Relaxed structures from a DFT study of As substituting for Si at the Σ13 (510)[001] symmetric tilt grain boundary in diamond-cubic Si

They can include metastable forms and reference structures, such as a clean host or a free molecule. Learned potentials proposed many of the starting structures, and made any amorphous part.

A periodic cell (AsSi231, charge +1), relaxed in r2SCAN:
232
Lattice="10.8885 0 0 5.4442 13.8801 0 0 0 31.4618" pbc="T T T"
Si 5.046 6.421 0.22
Si 10.49 6.421 0.219
Si 5.802 10.141 0.284
Si 11.246 10.141 0.284
Si 4.027 8.532 0.517
Si 9.472 8.533 0.517
Si 3.293 4.96 0.941
Si 8.737 4.96 0.941
Si 5.907 2.291 1.013
Si 11.352 2.291 1.013
Si 6.971 6.299 1.738
Si 12.415 6.3 1.738
Si 8.004 12.911 1.992
Si 13.448 12.911 1.992
Si 6.309 11.19 2.309
Si 11.753 11.19 2.31
Si 4.546 3.691 2.414
Si 9.991 3.692 2.413
Si 8.404 8.02 2.61
Si 13.848 8.02 2.61
Si 1.583 1.036 2.748
Si 7.027 1.037 2.748
Si 9.877 12.277 3.32
Si 15.321 12.277 3.32
Si 5.812 5.301 3.489
Si 11.256 5.301 3.489
Si 3.056 2.569 3.849
Si 8.5 2.569 3.849
Si 7.235 9.666 3.833
Si 12.679 9.667 3.834
Si 4.373 6.981 4.295
Si 9.818 6.981 4.295
Si 0.257 0.053 4.412
Si 5.702 0.053 4.412
Si 1.767 4.219 4.982
Si 7.212 4.219 4.983
Si 8.606 11.178 4.979
Si 14.051 11.178 4.98
Si 5.792 8.571 5.365
Si 11.236 8.572 5.365
Si 4.383 1.597 5.534
Si 9.828 1.597 5.534
Si 7.154 12.811 5.944
Si 12.598 12.811 5.943
Si 3.082 5.897 5.961
Si 8.527 5.897 5.961
Si 5.793 3.189 6.564
Si 11.238 3.189 6.564
Si 4.504 10.13 6.568
Si 9.947 10.13 6.567
Si 7.138 7.49 7.002
Si 12.582 7.491 7.002
Si 3.048 0.494 7.099
Si 8.492 0.494 7.098
Si 4.434 4.84 7.563
Si 9.878 4.84 7.563
Si 5.827 11.768 7.605
Si 11.269 11.768 7.603
Si 8.548 9.049 8.113
Si 13.993 9.049 8.113
Si 1.713 2.099 8.156
Si 7.159 2.099 8.156
Si 5.77 6.444 8.621
Si 11.214 6.445 8.62
Si 9.862 13.327 8.715
Si 15.306 13.329 8.714
Si 12.669 10.687 9.148
Si 3.071 3.75 9.156
Si 8.516 3.751 9.157
Si 7.226 10.686 9.152
Si 5.799 1.046 9.756
Si 11.249 1.042 9.758
Si 4.431 8.006 9.775
Si 9.873 8.005 9.775
Si 7.104 5.342 10.187
Si 12.549 5.341 10.186
Si 13.961 12.243 10.349
Si 8.515 12.25 10.354
Si 4.489 2.724 10.741
Si 9.937 2.722 10.736
Si 5.886 9.638 10.739
Si 11.333 9.634 10.735
Si 2.981 6.883 11.308
Si 8.423 6.884 11.31
Si 7.097 13.839 11.424
Si 12.556 13.847 11.414
Si 5.777 4.375 11.876
Si 11.223 4.371 11.873
Si 9.952 11.132 11.885
Si 4.516 11.155 11.881
Si 3.085 1.642 12.23
Si 8.537 1.647 12.234
Si 7.151 8.54 12.402
Si 12.592 8.533 12.399
Si 4.3 5.903 12.979
Si 9.747 5.899 12.974
Si 5.689 12.793 13.108
Si 11.078 12.843 13.061
Si 1.819 3.248 13.314
Si 7.27 3.254 13.312
Si 9.031 9.617 13.416
Si 14.469 9.628 13.391
Si 5.281 7.908 13.736
Si 10.726 7.9 13.734
Si 9.701 0.635 13.972
Si 4.231 0.656 14.001
Si 3.183 4.646 14.715
Si 8.628 4.653 14.716
Si 6.007 1.988 14.781
Si 11.454 1.982 14.791
Si 6.747 12.292 15.207
As 12.193 12.274 15.204
Si 8.511 10.674 15.432
Si 2.312 0.522 15.521
Si 7.787 0.561 15.508
Si 14.022 10.621 15.458
Si 11.276 7.446 15.947
Si 5.838 7.46 15.949
Si 5.083 3.742 16.022
Si 10.523 3.74 16.017
Si 6.86 5.35 16.249
Si 12.305 5.341 16.253
Si 7.593 8.917 16.676
Si 13.024 8.905 16.681
Si 10.379 11.541 16.797
Si 4.994 11.603 16.758
Si 3.92 7.58 17.474
Si 9.358 7.576 17.471
Si 2.877 0.982 17.729
Si 8.319 0.964 17.741
Si 4.577 2.696 18.048
Si 10.018 2.691 18.042
Si 6.344 10.184 18.153
Si 11.8 10.182 18.165
Si 2.48 5.861 18.347
Si 7.922 5.859 18.347
Si 14.747 12.843 18.492
Si 9.295 12.865 18.501
Si 1.005 1.608 19.059
Si 6.447 1.609 19.063
Si 5.072 8.58 19.228
Si 10.512 8.574 19.225
Si 3.652 4.218 19.573
Si 9.094 4.213 19.569
Si 7.83 11.309 19.59
Si 13.279 11.315 19.6
Si 6.513 6.9 20.034
Si 11.958 6.9 20.033
Si 10.632 13.833 20.162
Si 16.074 13.831 20.154
Si 2.278 2.707 20.718
Si 7.724 2.705 20.721
Si 9.122 9.662 20.723
Si 14.566 9.659 20.727
Si 5.094 5.311 21.106
Si 10.537 5.309 21.102
Si 6.504 12.287 21.276
Si 11.947 12.286 21.281
Si 3.73 1.075 21.688
Si 9.176 1.071 21.686
Si 7.804 7.984 21.7
Si 13.247 7.983 21.702
Si 6.384 3.752 22.309
Si 11.828 3.753 22.308
Si 5.095 10.692 22.306
Si 10.537 10.691 22.307
Si 3.748 6.39 22.744
Si 9.193 6.39 22.741
Si 7.839 13.389 22.841
Si 13.284 13.389 22.843
Si 5.062 2.115 23.347
Si 10.506 2.114 23.346
Si 6.454 9.041 23.303
Si 11.897 9.04 23.305
Si 2.339 4.831 23.855
Si 7.784 4.831 23.855
Si 9.174 11.783 23.898
Si 14.62 11.783 23.899
Si 5.117 7.436 24.36
Si 10.561 7.435 24.36
Si 1.026 0.554 24.459
Si 6.47 0.554 24.459
Si 3.661 3.194 24.893
Si 9.106 3.193 24.892
Si 7.815 10.132 24.897
Si 13.26 10.131 24.897
Si 6.456 5.873 25.516
Si 11.9 5.873 25.516
Si 5.083 12.84 25.501
Si 10.527 12.839 25.5
Si 3.782 8.539 25.926
Si 9.226 8.539 25.925
Si 2.373 1.634 26.095
Si 7.817 1.635 26.095
Si 5.003 4.241 26.48
Si 10.447 4.24 26.48
Si 6.397 11.161 26.478
Si 11.842 11.161 26.478
Si 7.907 6.995 27.048
Si 13.352 6.995 27.048
Si 3.791 0.042 27.166
Si 9.235 0.043 27.166
Si 6.374 2.729 27.627
Si 11.818 2.728 27.627
Si 5.109 9.51 27.611
Si 10.553 9.51 27.611
Si 7.798 12.243 27.972
Si 13.241 12.243 27.972
Si 3.732 5.338 28.14
Si 9.176 5.338 28.14
Si 6.582 7.978 28.712
Si 12.026 7.978 28.712
Si 5.205 1.081 28.85
Si 10.65 1.081 28.85
Si 9.063 10.633 29.047
Si 14.507 10.633 29.047
Si 1.856 4.251 29.151
Si 7.301 4.251 29.151
Si 5.605 5.972 29.468
Si 11.049 5.972 29.468
Si 6.638 13.24 29.723
Si 12.082 13.241 29.723
Si 7.702 9.232 30.447
Si 13.146 9.232 30.447
Si 4.872 11.9 30.52
Si 10.316 11.9 30.52
Si 4.137 1.593 30.943
Si 9.582 1.593 30.943
Si 2.363 3.201 31.176
Si 7.807 3.201 31.176
Si 8.563 13.362 31.241
Si 14.007 13.362 31.241

A periodic cell (AsSi231, charge +1), relaxed in r2SCAN:
232
Lattice="10.8885 0 0 5.4442 13.8801 0 0 0 31.4618" pbc="T T T"
Si 5.045 6.421 0.218
Si 10.489 6.421 0.218
Si 5.802 10.141 0.283
Si 11.246 10.141 0.283
Si 4.027 8.533 0.517
Si 9.471 8.532 0.516
Si 3.293 4.96 0.94
Si 8.737 4.959 0.941
Si 5.907 2.291 1.012
Si 11.351 2.291 1.013
Si 6.97 6.3 1.737
Si 12.414 6.299 1.737
Si 8.003 12.912 1.992
Si 13.447 12.912 1.991
Si 6.308 11.191 2.308
Si 11.751 11.191 2.308
Si 4.546 3.692 2.413
Si 9.99 3.691 2.414
Si 8.403 8.02 2.608
Si 13.847 8.02 2.609
Si 1.582 1.037 2.748
Si 7.027 1.038 2.747
Si 9.876 12.277 3.32
Si 15.32 12.278 3.319
Si 5.811 5.301 3.488
Si 11.255 5.301 3.488
Si 3.055 2.569 3.848
Si 7.234 9.667 3.832
Si 12.678 9.667 3.833
Si 8.5 2.568 3.851
Si 4.373 6.981 4.294
Si 9.817 6.981 4.293
Si 0.256 0.054 4.413
Si 5.7 0.054 4.411
Si 1.766 4.219 4.982
Si 7.211 4.22 4.982
Si 8.604 11.179 4.979
Si 14.048 11.18 4.978
Si 5.793 8.572 5.363
Si 11.234 8.573 5.364
Si 4.382 1.598 5.534
Si 9.826 1.596 5.538
Si 7.152 12.813 5.945
Si 12.597 12.813 5.942
Si 3.082 5.897 5.959
Si 8.528 5.898 5.96
Si 5.794 3.189 6.563
Si 11.237 3.19 6.564
Si 4.503 10.132 6.564
Si 9.945 10.132 6.568
Si 7.14 7.492 7.001
Si 12.58 7.49 6.999
Si 3.046 0.496 7.1
Si 8.489 0.493 7.103
Si 4.432 4.839 7.561
Si 9.877 4.841 7.563
Si 5.823 11.769 7.605
Si 11.265 11.774 7.601
Si 8.547 9.052 8.116
Si 13.99 9.051 8.106
Si 1.71 2.1 8.158
Si 7.155 2.101 8.158
Si 5.774 6.442 8.616
Si 11.215 6.446 8.62
Si 9.858 13.331 8.718
Si 15.307 13.328 8.721
Si 12.669 10.69 9.141
Si 3.073 3.748 9.157
Si 8.517 3.75 9.157
Si 7.226 10.694 9.152
Si 5.803 1.045 9.759
Si 11.247 1.045 9.762
Si 4.431 8.006 9.763
Si 9.875 8.005 9.778
Si 7.103 5.341 10.186
Si 12.543 5.336 10.186
Si 8.512 12.252 10.357
Si 13.94 12.253 10.355
Si 4.483 2.716 10.741
Si 9.931 2.722 10.741
Si 5.887 9.628 10.734
Si 11.32 9.661 10.73
Si 2.997 6.872 11.296
Si 8.426 6.88 11.31
Si 7.092 13.839 11.427
Si 12.535 13.849 11.432
Si 5.781 4.364 11.871
Si 11.223 4.369 11.877
Si 4.546 11.181 11.86
Si 9.953 11.161 11.893
Si 3.086 1.638 12.241
Si 8.534 1.643 12.238
Si 12.56 8.493 12.362
Si 7.169 8.553 12.398
Si 4.292 5.88 12.978
Si 9.75 5.901 12.978
Si 5.684 12.814 13.133
Si 11.12 12.811 13.11
Si 1.82 3.246 13.316
Si 7.268 3.251 13.317
Si 9.035 9.641 13.424
As 14.478 9.621 13.417
Si 5.338 7.843 13.736
Si 10.717 7.912 13.751
Si 4.244 0.646 13.995
Si 9.685 0.649 13.995
Si 3.18 4.641 14.725
Si 8.631 4.652 14.718
Si 6.014 1.984 14.791
Si 11.457 1.982 14.793
Si 6.755 12.29 15.216
Si 12.178 12.302 15.204
Si 2.323 0.525 15.518
Si 7.768 0.525 15.517
Si 8.527 10.683 15.45
Si 13.946 10.689 15.498
Si 5.085 3.74 16.021
Si 10.525 3.738 16.023
Si 11.28 7.449 15.959
Si 5.837 7.47 15.976
Si 6.858 5.351 16.248
Si 12.303 5.341 16.258
Si 7.598 8.927 16.679
Si 13.031 8.903 16.683
Si 10.424 11.592 16.75
Si 4.995 11.594 16.754
Si 3.913 7.578 17.486
Si 9.358 7.581 17.476
Si 2.883 0.973 17.73
Si 8.324 0.971 17.731
Si 4.579 2.692 18.048
Si 10.021 2.69 18.049
Si 6.346 10.188 18.157
Si 11.787 10.194 18.15
Si 7.924 5.863 18.348
Si 2.481 5.855 18.353
Si 9.305 12.849 18.486
Si 14.742 12.845 18.486
Si 1.01 1.604 19.058
Si 6.454 1.605 19.059
Si 5.076 8.581 19.232
Si 10.522 8.58 19.225
Si 3.654 4.211 19.575
Si 9.095 4.213 19.57
Si 7.835 11.315 19.59
Si 13.275 11.312 19.591
Si 6.513 6.9 20.036
Si 11.958 6.9 20.036
Si 16.076 13.826 20.149
Si 10.63 13.829 20.152
Si 2.28 2.701 20.72
Si 7.724 2.703 20.719
Si 9.123 9.662 20.721
Si 14.563 9.662 20.725
Si 5.095 5.308 21.106
Si 10.537 5.309 21.104
Si 6.505 12.285 21.274
Si 11.947 12.285 21.275
Si 3.733 1.07 21.684
Si 9.178 1.069 21.681
Si 7.807 7.984 21.7
Si 13.249 7.983 21.702
Si 6.385 3.75 22.308
Si 11.828 3.75 22.307
Si 5.095 10.692 22.304
Si 10.538 10.691 22.304
Si 3.749 6.389 22.743
Si 9.193 6.389 22.742
Si 7.839 13.387 22.84
Si 13.284 13.387 22.839
Si 5.062 2.112 23.345
Si 10.507 2.111 23.343
Si 6.454 9.04 23.302
Si 11.897 9.04 23.303
Si 2.339 4.83 23.854
Si 7.785 4.83 23.854
Si 9.175 11.782 23.897
Si 14.62 11.782 23.897
Si 5.118 7.435 24.359
Si 10.562 7.435 24.36
Si 1.026 0.553 24.457
Si 6.471 0.552 24.457
Si 3.662 3.192 24.891
Si 9.107 3.191 24.89
Si 7.816 10.131 24.896
Si 13.26 10.131 24.896
Si 6.456 5.872 25.515
Si 11.9 5.872 25.515
Si 5.083 12.839 25.499
Si 10.527 12.838 25.498
Si 3.783 8.538 25.924
Si 9.226 8.538 25.925
Si 2.373 1.633 26.094
Si 7.817 1.633 26.094
Si 5.003 4.239 26.479
Si 10.448 4.239 26.479
Si 6.398 11.16 26.477
Si 11.842 11.16 26.477
Si 7.908 6.994 27.047
Si 13.352 6.994 27.047
Si 3.791 0.041 27.164
Si 9.235 0.042 27.164
Si 6.374 2.728 27.625
Si 11.819 2.727 27.625
Si 5.109 9.51 27.61
Si 10.553 9.51 27.61
Si 7.797 12.242 27.971
Si 13.241 12.242 27.971
Si 3.732 5.337 28.139
Si 9.176 5.337 28.139
Si 6.581 7.977 28.711
Si 12.026 7.977 28.711
Si 5.205 1.08 28.848
Si 10.649 1.08 28.849
Si 9.063 10.632 29.046
Si 14.507 10.632 29.046
Si 1.856 4.25 29.15
Si 7.3 4.251 29.149
Si 5.605 5.971 29.466
Si 11.049 5.971 29.467
Si 6.638 13.24 29.722
Si 12.082 13.24 29.722
Si 7.702 9.231 30.445
Si 13.146 9.231 30.446
Si 4.872 11.9 30.519
Si 10.316 11.9 30.519
Si 4.137 1.592 30.942
Si 9.581 1.592 30.942
Si 2.363 3.201 31.175
Si 7.807 3.201 31.175
Si 8.563 13.361 31.24
Si 14.007 13.361 31.24

A periodic cell (AsSi231, charge +1), relaxed in r2SCAN:
232
Lattice="10.8885 0 0 5.4442 13.8801 0 0 0 31.4618" pbc="T T T"
Si 5.045 6.422 0.218
Si 10.489 6.422 0.217
Si 5.801 10.142 0.282
Si 11.246 10.142 0.282
Si 4.027 8.534 0.515
Si 9.471 8.534 0.515
Si 3.293 4.961 0.94
Si 8.737 4.961 0.94
Si 5.907 2.292 1.012
Si 11.351 2.292 1.011
Si 6.97 6.301 1.736
Si 12.415 6.301 1.736
Si 8.004 12.913 1.99
Si 13.448 12.912 1.991
Si 6.308 11.192 2.307
Si 11.752 11.191 2.308
Si 4.547 3.693 2.413
Si 9.991 3.693 2.411
Si 8.404 8.021 2.608
Si 13.848 8.021 2.608
Si 1.583 1.038 2.746
Si 7.027 1.038 2.747
Si 9.876 12.278 3.318
Si 15.321 12.278 3.32
Si 5.813 5.303 3.488
Si 11.256 5.303 3.486
Si 3.056 2.57 3.847
Si 8.501 2.57 3.847
Si 7.235 9.669 3.831
Si 12.679 9.668 3.832
Si 4.374 6.983 4.292
Si 9.819 6.983 4.293
Si 0.258 0.054 4.411
Si 5.702 0.054 4.411
Si 1.767 4.22 4.98
Si 7.214 4.221 4.981
Si 8.606 11.181 4.978
Si 14.05 11.18 4.979
Si 5.792 8.575 5.361
Si 11.236 8.574 5.364
Si 4.383 1.597 5.533
Si 9.827 1.597 5.533
Si 7.153 12.813 5.943
Si 12.597 12.812 5.944
Si 3.082 5.899 5.956
Si 8.531 5.899 5.96
Si 5.796 3.189 6.56
Si 11.239 3.189 6.561
Si 4.505 10.133 6.566
Si 9.947 10.134 6.566
Si 7.143 7.496 6.996
Si 12.584 7.492 7
Si 3.049 0.494 7.099
Si 8.494 0.493 7.098
Si 4.434 4.84 7.555
Si 9.883 4.842 7.563
Si 5.826 11.771 7.605
Si 11.27 11.77 7.605
Si 8.549 9.053 8.113
Si 13.987 9.056 8.111
Si 1.709 2.096 8.155
Si 7.157 2.098 8.154
Si 5.771 6.446 8.606
Si 11.219 6.449 8.622
Si 9.86 13.328 8.717
Si 15.305 13.329 8.718
Si 3.073 3.747 9.146
Si 8.523 3.743 9.153
Si 7.229 10.693 9.15
Si 12.669 10.692 9.154
Si 5.813 1.037 9.758
Si 11.251 1.039 9.761
Si 4.451 8.021 9.764
Si 9.878 8.011 9.775
Si 12.548 5.326 10.187
Si 7.119 5.357 10.166
Si 8.519 12.247 10.357
Si 13.959 12.25 10.356
Si 4.472 2.703 10.729
Si 9.934 2.717 10.74
Si 11.329 9.642 10.74
Si 5.889 9.652 10.743
Si 2.953 6.925 11.265
Si 8.435 6.885 11.311
Si 7.094 13.832 11.428
Si 12.539 13.837 11.432
Si 5.825 4.317 11.829
Si 11.218 4.37 11.878
Si 4.513 11.158 11.89
Si 9.958 11.151 11.893
Si 3.091 1.625 12.241
Si 8.534 1.637 12.235
Si 7.163 8.543 12.392
Si 12.591 8.549 12.419
As 4.31 5.893 12.963
Si 9.75 5.902 12.982
Si 5.683 12.801 13.119
Si 11.129 12.796 13.119
Si 1.812 3.231 13.302
Si 7.277 3.244 13.336
Si 9.03 9.632 13.423
Si 14.466 9.64 13.417
Si 10.72 7.906 13.743
Si 5.301 7.946 13.759
Si 4.247 0.631 13.995
Si 9.691 0.641 13.992
Si 8.637 4.655 14.723
Si 6.014 1.969 14.792
Si 11.46 1.976 14.795
Si 3.163 4.588 14.755
Si 6.745 12.287 15.214
Si 12.194 12.285 15.213
Si 8.522 10.681 15.447
Si 2.324 0.515 15.518
Si 7.772 0.515 15.517
Si 13.971 10.678 15.454
Si 5.106 3.73 16.029
Si 10.531 3.735 16.022
Si 5.83 7.446 15.968
Si 11.28 7.467 15.957
Si 6.87 5.347 16.258
Si 12.292 5.357 16.27
Si 7.589 8.922 16.67
Si 13.036 8.922 16.679
Si 10.424 11.589 16.749
Si 4.98 11.591 16.752
Si 3.907 7.581 17.483
Si 9.353 7.581 17.474
Si 2.88 0.967 17.731
Si 8.327 0.971 17.729
Si 4.572 2.688 18.053
Si 10.024 2.69 18.051
Si 6.339 10.187 18.15
Si 11.783 10.19 18.152
Si 2.482 5.861 18.36
Si 7.927 5.861 18.357
Si 9.303 12.843 18.485
Si 14.746 12.845 18.487
Si 1.01 1.602 19.06
Si 6.455 1.603 19.057
Si 5.074 8.58 19.23
Si 10.514 8.581 19.225
Si 3.651 4.212 19.577
Si 9.097 4.212 19.575
Si 7.83 11.311 19.586
Si 13.273 11.313 19.588
Si 6.51 6.9 20.038
Si 11.951 6.902 20.037
Si 10.628 13.828 20.15
Si 16.072 13.827 20.152
Si 2.278 2.7 20.721
Si 7.723 2.702 20.72
Si 9.117 9.661 20.722
Si 14.561 9.662 20.722
Si 5.093 5.308 21.108
Si 10.537 5.308 21.107
Si 6.503 12.283 21.273
Si 11.947 12.285 21.274
Si 3.733 1.069 21.684
Si 9.176 1.069 21.684
Si 7.803 7.984 21.702
Si 13.246 7.985 21.701
Si 6.383 3.749 22.309
Si 11.827 3.749 22.309
Si 5.091 10.691 22.303
Si 10.536 10.692 22.303
Si 3.746 6.39 22.743
Si 9.191 6.39 22.744
Si 7.837 13.386 22.838
Si 13.281 13.387 22.839
Si 5.061 2.112 23.345
Si 10.504 2.112 23.345
Si 6.45 9.04 23.303
Si 11.895 9.041 23.303
Si 2.338 4.83 23.855
Si 7.782 4.83 23.855
Si 9.173 11.782 23.896
Si 14.617 11.782 23.896
Si 5.115 7.436 24.36
Si 10.559 7.436 24.36
Si 1.025 0.552 24.456
Si 6.469 0.552 24.457
Si 3.661 3.192 24.891
Si 9.105 3.192 24.892
Si 7.814 10.131 24.895
Si 13.258 10.131 24.895
Si 6.454 5.873 25.515
Si 11.898 5.873 25.515
Si 5.081 12.839 25.498
Si 10.525 12.839 25.498
Si 3.78 8.539 25.924
Si 9.224 8.539 25.924
Si 2.371 1.633 26.093
Si 7.816 1.633 26.094
Si 5.001 4.24 26.479
Si 10.446 4.24 26.479
Si 6.396 11.161 26.476
Si 11.84 11.161 26.476
Si 7.906 6.995 27.046
Si 13.35 6.995 27.047
Si 3.789 0.042 27.164
Si 9.234 0.042 27.163
Si 6.373 2.728 27.625
Si 11.817 2.728 27.625
Si 5.107 9.51 27.61
Si 10.552 9.51 27.61
Si 7.796 12.243 27.97
Si 13.24 12.243 27.97
Si 3.731 5.338 28.139
Si 9.175 5.338 28.139
Si 6.58 7.978 28.711
Si 12.024 7.978 28.711
Si 5.204 1.081 28.848
Si 10.648 1.081 28.848
Si 9.062 10.633 29.045
Si 14.506 10.633 29.045
Si 1.855 4.251 29.149
Si 7.299 4.251 29.149
Si 5.604 5.972 29.466
Si 11.048 5.972 29.466
Si 6.637 13.241 29.721
Si 12.081 13.241 29.721
Si 7.701 9.232 30.445
Si 13.145 9.232 30.445
Si 4.871 11.901 30.518
Si 10.315 11.901 30.518
Si 4.137 1.593 30.941
Si 9.581 1.593 30.941
Si 2.363 3.202 31.175
Si 7.807 3.202 31.174
Si 8.562 13.363 31.239
Si 14.006 13.362 31.239

A periodic cell (AsSi231, charge +1), relaxed in r2SCAN:
232
Lattice="10.8885 0 0 5.4442 13.8801 0 0 0 31.4618" pbc="T T T"
Si 5.047 6.421 0.222
Si 10.491 6.421 0.221
Si 5.803 10.141 0.286
Si 11.248 10.141 0.287
Si 4.029 8.532 0.52
Si 9.473 8.532 0.52
Si 3.294 4.96 0.943
Si 8.738 4.96 0.943
Si 5.909 2.291 1.015
Si 11.353 2.291 1.016
Si 6.972 6.299 1.741
Si 12.416 6.3 1.74
Si 8.005 12.912 1.995
Si 13.449 12.911 1.995
Si 6.309 11.19 2.312
Si 11.753 11.19 2.313
Si 4.547 3.691 2.416
Si 9.991 3.692 2.416
Si 8.404 8.021 2.613
Si 13.848 8.02 2.613
Si 1.583 1.037 2.751
Si 7.028 1.037 2.75
Si 9.877 12.277 3.323
Si 15.322 12.277 3.323
Si 5.811 5.302 3.492
Si 11.256 5.303 3.491
Si 7.235 9.667 3.836
Si 12.679 9.666 3.838
Si 3.056 2.57 3.851
Si 8.5 2.57 3.852
Si 4.373 6.981 4.298
Si 9.818 6.982 4.298
Si 0.257 0.054 4.416
Si 5.701 0.054 4.414
Si 1.767 4.221 4.985
Si 7.211 4.22 4.986
Si 8.605 11.18 4.982
Si 14.049 11.18 4.983
Si 5.791 8.573 5.368
Si 11.235 8.572 5.371
Si 4.383 1.599 5.537
Si 9.825 1.598 5.538
Si 7.153 12.812 5.948
Si 12.596 12.812 5.946
Si 3.08 5.898 5.965
Si 8.525 5.9 5.963
Si 5.791 3.192 6.568
Si 11.236 3.191 6.564
Si 4.5 10.131 6.571
Si 9.945 10.133 6.572
Si 7.136 7.493 7.005
Si 12.581 7.49 7.01
Si 3.048 0.495 7.102
Si 8.487 0.496 7.103
Si 4.432 4.843 7.567
Si 9.876 4.842 7.564
Si 5.823 11.769 7.607
Si 11.268 11.771 7.608
Si 8.544 9.052 8.117
Si 13.989 9.053 8.118
Si 1.711 2.1 8.156
Si 7.151 2.101 8.163
Si 5.766 6.449 8.624
Si 11.21 6.444 8.628
Si 9.86 13.331 8.721
Si 15.3 13.328 8.717
Si 3.067 3.75 9.159
Si 8.511 3.755 9.156
Si 7.22 10.689 9.155
Si 12.665 10.689 9.155
Si 5.8 1.045 9.769
Si 11.246 1.042 9.755
Si 4.427 8.012 9.78
Si 9.872 8.01 9.779
Si 7.101 5.346 10.188
Si 12.549 5.341 10.194
Si 8.515 12.245 10.355
Si 13.956 12.248 10.356
Si 4.483 2.726 10.746
Si 9.933 2.721 10.732
Si 5.883 9.643 10.746
Si 11.326 9.642 10.743
Si 2.974 6.891 11.312
Si 8.418 6.891 11.31
Si 7.091 13.836 11.418
Si 12.539 13.836 11.432
Si 5.773 4.377 11.876
Si 11.205 4.375 11.878
Si 4.502 11.15 11.892
Si 9.952 11.15 11.89
Si 3.085 1.626 12.238
Si 8.526 1.655 12.226
Si 7.148 8.543 12.408
Si 12.593 8.545 12.406
Si 4.301 5.908 12.974
Si 9.743 5.915 12.979
Si 5.692 12.791 13.107
Si 11.13 12.789 13.114
Si 1.852 3.277 13.294
Si 7.258 3.253 13.314
Si 9.025 9.63 13.417
Si 14.469 9.629 13.42
Si 5.277 7.911 13.74
Si 10.724 7.915 13.738
Si 4.263 0.64 13.983
Si 9.655 0.601 13.963
Si 3.193 4.657 14.729
Si 8.615 4.662 14.704
Si 6.015 1.987 14.795
As 11.459 1.975 14.8
Si 6.729 12.269 15.211
Si 12.193 12.284 15.212
Si 8.528 10.679 15.444
Si 13.965 10.674 15.447
Si 2.374 0.456 15.534
Si 7.757 0.521 15.526
Si 5.088 3.743 16.027
Si 10.503 3.781 16.048
Si 5.837 7.462 15.952
Si 11.275 7.463 15.952
Si 6.859 5.353 16.259
Si 12.314 5.36 16.253
Si 7.589 8.925 16.674
Si 13.033 8.918 16.678
Si 4.968 11.582 16.757
Si 10.424 11.592 16.75
Si 3.913 7.581 17.475
Si 9.355 7.586 17.475
Si 2.88 0.989 17.742
Si 8.323 0.965 17.736
Si 4.581 2.701 18.053
Si 10.016 2.682 18.057
Si 6.339 10.188 18.153
Si 11.783 10.189 18.152
Si 2.482 5.863 18.356
Si 7.922 5.868 18.352
Si 9.3 12.848 18.481
Si 14.745 12.842 18.491
Si 1.005 1.606 19.067
Si 6.452 1.607 19.061
Si 5.07 8.58 19.228
Si 10.515 8.582 19.228
Si 3.651 4.218 19.579
Si 9.095 4.222 19.571
Si 7.826 11.315 19.587
Si 13.271 11.311 19.59
Si 6.509 6.904 20.038
Si 11.954 6.904 20.036
Si 10.625 13.831 20.15
Si 16.071 13.826 20.156
Si 2.28 2.705 20.724
Si 7.726 2.705 20.719
Si 9.118 9.665 20.722
Si 14.562 9.662 20.724
Si 5.095 5.312 21.11
Si 10.54 5.311 21.106
Si 6.504 12.284 21.277
Si 11.944 12.285 21.273
Si 3.732 1.07 21.687
Si 9.177 1.071 21.687
Si 7.803 7.987 21.702
Si 13.248 7.985 21.702
Si 6.386 3.752 22.309
Si 11.827 3.752 22.311
Si 5.092 10.692 22.305
Si 10.535 10.692 22.305
Si 3.748 6.392 22.746
Si 9.192 6.392 22.743
Si 7.839 13.387 22.843
Si 13.281 13.388 22.839
Si 5.064 2.113 23.346
Si 10.506 2.113 23.348
Si 6.452 9.042 23.305
Si 11.896 9.042 23.304
Si 2.341 4.831 23.857
Si 7.785 4.831 23.856
Si 9.175 11.782 23.9
Si 14.618 11.783 23.898
Si 5.117 7.436 24.363
Si 10.562 7.436 24.361
Si 1.027 0.553 24.46
Si 6.471 0.553 24.459
Si 3.664 3.193 24.893
Si 9.107 3.193 24.894
Si 7.816 10.131 24.898
Si 13.26 10.131 24.897
Si 6.457 5.873 25.517
Si 11.901 5.873 25.517
Si 5.083 12.839 25.5
Si 10.528 12.839 25.501
Si 3.783 8.539 25.927
Si 9.227 8.538 25.927
Si 2.375 1.633 26.096
Si 7.818 1.633 26.096
Si 5.005 4.24 26.482
Si 10.449 4.24 26.482
Si 6.398 11.161 26.479
Si 11.843 11.161 26.479
Si 7.909 6.994 27.049
Si 13.353 6.994 27.049
Si 3.793 0.042 27.167
Si 9.237 0.042 27.167
Si 6.376 2.728 27.628
Si 11.821 2.728 27.628
Si 5.11 9.51 27.613
Si 10.555 9.509 27.613
Si 7.799 12.242 27.973
Si 13.243 12.242 27.973
Si 3.734 5.338 28.142
Si 9.178 5.338 28.142
Si 6.583 7.977 28.714
Si 12.027 7.977 28.714
Si 5.207 1.08 28.851
Si 10.652 1.08 28.851
Si 9.065 10.632 29.049
Si 14.509 10.632 29.049
Si 1.858 4.251 29.152
Si 7.302 4.25 29.152
Si 5.607 5.971 29.47
Si 11.051 5.971 29.47
Si 6.64 13.24 29.724
Si 12.084 13.24 29.725
Si 7.703 9.231 30.449
Si 13.148 9.231 30.449
Si 4.874 11.9 30.522
Si 10.318 11.9 30.522
Si 4.139 1.592 30.945
Si 9.583 1.592 30.945
Si 2.365 3.201 31.178
Si 7.809 3.201 31.178
Si 8.565 13.361 31.243
Si 14.009 13.361 31.243
